Relaxed surfaces of Ca4Sn2O (I41/amd)

Miller indices refer to the conventional cell with roughly a = 4.8 Å, c = 28.0 Å. A slab's termination, or an adsorbate's site, needn't be the most stable one. Unless it was free, the lattice is the bulk crystal's, which may come from another functional.

A (001) slab (8 Ca, 2 O and 4 Sn atoms), relaxed in r2SCAN+rVV10 with the first 4 atoms held:
14
Lattice="4.7482 0 0 0 4.7482 0 0 0 27.3938" pbc="T T F"
Sn 2.374 3.561 12.339
Ca 0 1.187 12.454
Ca 0 3.561 14.94
Sn 2.374 1.187 15.055
Ca 0 1.187 7.431
Sn 2.374 3.561 7.798
Ca 2.374 1.187 9.936
Ca 0 3.561 9.995
O 0 1.187 10.08
O 0 3.561 17.314
Ca 0 1.187 17.399
Ca 2.374 3.561 17.457
Sn 2.374 1.187 19.596
Ca 0 3.561 19.962
